Relaxed surfaces of Ni3Co2P3 (I4/mmm)

Miller indices refer to the conventional cell with roughly a = 3.6 Å, c = 29.9 Å. A slab's termination, or an adsorbate's site, needn't be the most stable one. Unless it was free, the lattice is the bulk crystal's, which may come from another functional.

A (001) slab (4 Co, 6 Ni and 6 P atoms), relaxed in RPBE:
16
Lattice="3.704 0 0 0 3.704 0 0 0 27.0125" pbc="T T F"
P 0 0 6.915
Ni 1.852 0 8.222
Ni 0 1.852 8.222
P 1.852 1.852 9.614
Co 1.852 0 10.89
Co 0 1.852 10.89
P 0 0 12.124
Ni 1.852 0 13.506
Ni 0 1.852 13.506
P 1.852 1.852 14.888
Co 1.852 0 16.123
Co 0 1.852 16.123
P 0 0 17.398
Ni 1.852 0 18.791
Ni 0 1.852 18.791
P 1.852 1.852 20.097

A (001) slab with H added as an adsorbate (16 Co, 1 H, 24 Ni and 24 P atoms), relaxed in RPBE with the first 36 atoms held:
65
Lattice="7.408 0 0 0 7.408 0 0 0 27.0125" pbc="T T F"
P 0 0 5.665
P 3.704 0 5.665
P 0 3.704 5.665
P 3.704 3.704 5.665
Ni 1.852 0 6.972
Ni 5.556 0 6.972
Ni 0 1.852 6.972
Ni 3.704 1.852 6.972
Ni 1.852 3.704 6.972
Ni 5.556 3.704 6.972
Ni 0 5.556 6.972
Ni 3.704 5.556 6.972
P 1.852 1.852 8.364
P 5.556 1.852 8.364
P 1.852 5.556 8.364
P 5.556 5.556 8.364
Co 1.852 0 9.64
Co 5.556 0 9.64
Co 0 1.852 9.64
Co 3.704 1.852 9.64
Co 1.852 3.704 9.64
Co 5.556 3.704 9.64
Co 0 5.556 9.64
Co 3.704 5.556 9.64
P 0 0 10.874
P 3.704 0 10.874
P 0 3.704 10.874
P 3.704 3.704 10.874
Ni 1.852 0 12.256
Ni 5.556 0 12.256
Ni 0 1.852 12.256
Ni 3.704 1.852 12.256
Ni 1.852 3.704 12.256
Ni 5.556 3.704 12.256
Ni 0 5.556 12.256
Ni 3.704 5.556 12.256
P 1.852 1.852 13.642
P 5.556 1.852 13.636
P 1.852 5.556 13.636
P 5.556 5.556 13.631
Co 3.705 1.852 14.883
Co 7.407 1.852 14.883
Co 1.852 3.705 14.883
Co 5.556 3.705 14.866
Co 3.705 5.556 14.866
Co 7.407 5.556 14.866
Co 1.852 7.407 14.883
Co 5.556 7.407 14.866
P 3.714 3.714 16.143
P 7.398 3.714 16.143
P 3.714 7.398 16.143
P 7.398 7.398 16.143
Ni 3.728 1.852 17.528
Ni 7.384 1.852 17.528
Ni 1.852 3.728 17.528
Ni 5.556 3.713 17.541
Ni 3.713 5.556 17.541
Ni 7.399 5.556 17.541
Ni 1.852 7.384 17.528
Ni 5.556 7.399 17.541
P 1.852 1.852 18.735
P 5.556 1.852 18.851
P 1.852 5.556 18.851
P 5.556 5.556 18.859
H 1.852 1.852 20.162

A (001) slab with S added as an adsorbate (16 Co, 24 Ni, 24 P and 1 S atoms), relaxed in RPBE with the first 36 atoms held:
65
Lattice="7.408 0 0 0 7.408 0 0 0 27.0125" pbc="T T F"
P 0 0 5.665
P 3.704 0 5.665
P 0 3.704 5.665
P 3.704 3.704 5.665
Ni 1.852 0 6.972
Ni 5.556 0 6.972
Ni 0 1.852 6.972
Ni 3.704 1.852 6.972
Ni 1.852 3.704 6.972
Ni 5.556 3.704 6.972
Ni 0 5.556 6.972
Ni 3.704 5.556 6.972
P 1.852 1.852 8.364
P 5.556 1.852 8.364
P 1.852 5.556 8.364
P 5.556 5.556 8.364
Co 1.852 0 9.64
Co 5.556 0 9.64
Co 0 1.852 9.64
Co 3.704 1.852 9.64
Co 1.852 3.704 9.64
Co 5.556 3.704 9.64
Co 0 5.556 9.64
Co 3.704 5.556 9.64
P 0 0 10.874
P 3.704 0 10.874
P 0 3.704 10.874
P 3.704 3.704 10.874
Ni 1.852 0 12.256
Ni 5.556 0 12.256
Ni 0 1.852 12.256
Ni 3.704 1.852 12.256
Ni 1.852 3.704 12.256
Ni 5.556 3.704 12.256
Ni 0 5.556 12.256
Ni 3.704 5.556 12.256
P 1.852 1.852 13.635
P 5.556 1.852 13.636
P 1.852 5.556 13.636
P 5.556 5.556 13.636
Co 1.852 0.002 14.873
Co 5.556 0.001 14.872
Co 0.002 1.852 14.873
Co 3.702 1.852 14.873
Co 1.852 3.702 14.873
Co 5.556 3.703 14.872
Co 0.001 5.556 14.872
Co 3.703 5.556 14.872
P 3.71 3.71 16.143
P 7.402 3.71 16.143
P 3.71 7.402 16.143
P 7.402 7.402 16.143
Ni 3.706 1.852 17.522
Ni 7.406 1.852 17.522
Ni 1.852 3.706 17.522
Ni 1.852 7.406 17.522
Ni 5.556 3.713 17.552
Ni 3.713 5.556 17.552
Ni 7.399 5.556 17.552
Ni 5.556 7.399 17.552
P 1.852 1.852 18.846
P 5.556 1.852 18.832
P 1.852 5.556 18.832
P 5.556 5.556 18.876
S 1.852 1.852 20.794

A (001) slab with S added as an adsorbate (16 Co, 24 Ni, 24 P and 1 S atoms), relaxed in RPBE with the first 36 atoms held:
65
Lattice="7.408 0 0 0 7.408 0 0 0 27.0125" pbc="T T F"
P 0 0 5.665
P 3.704 0 5.665
P 0 3.704 5.665
P 3.704 3.704 5.665
Ni 1.852 0 6.972
Ni 5.556 0 6.972
Ni 0 1.852 6.972
Ni 3.704 1.852 6.972
Ni 1.852 3.704 6.972
Ni 5.556 3.704 6.972
Ni 0 5.556 6.972
Ni 3.704 5.556 6.972
P 1.852 1.852 8.364
P 5.556 1.852 8.364
P 1.852 5.556 8.364
P 5.556 5.556 8.364
Co 1.852 0 9.64
Co 5.556 0 9.64
Co 0 1.852 9.64
Co 3.704 1.852 9.64
Co 1.852 3.704 9.64
Co 5.556 3.704 9.64
Co 0 5.556 9.64
Co 3.704 5.556 9.64
P 0 0 10.874
P 3.704 0 10.874
P 0 3.704 10.874
P 3.704 3.704 10.874
Ni 1.852 0 12.256
Ni 5.556 0 12.256
Ni 0 1.852 12.256
Ni 3.704 1.852 12.256
Ni 1.852 3.704 12.256
Ni 5.556 3.704 12.256
Ni 0 5.556 12.256
Ni 3.704 5.556 12.256
P 1.852 1.868 13.636
P 5.556 1.869 13.638
P 1.852 5.54 13.636
P 5.556 5.539 13.638
Co 1.852 0 14.803
Co 5.556 0 14.84
Co 0.001 1.865 14.883
Co 3.703 1.865 14.883
Co 1.852 3.704 14.918
Co 5.556 3.704 14.901
Co 0.001 5.543 14.883
Co 3.703 5.543 14.883
P 3.748 0 16.11
P 7.364 0 16.11
P 0.002 3.704 16.19
P 3.702 3.704 16.19
Ni 1.852 0 17.264
Ni 5.556 0 17.561
Ni 3.705 1.846 17.569
Ni 7.407 1.846 17.569
Ni 1.852 3.704 17.6
Ni 5.556 3.704 17.574
Ni 3.705 5.562 17.569
Ni 7.407 5.562 17.569
P 1.852 1.566 18.846
P 1.852 5.842 18.846
P 5.556 1.845 18.872
P 5.556 5.563 18.872
S 1.852 0 20.365
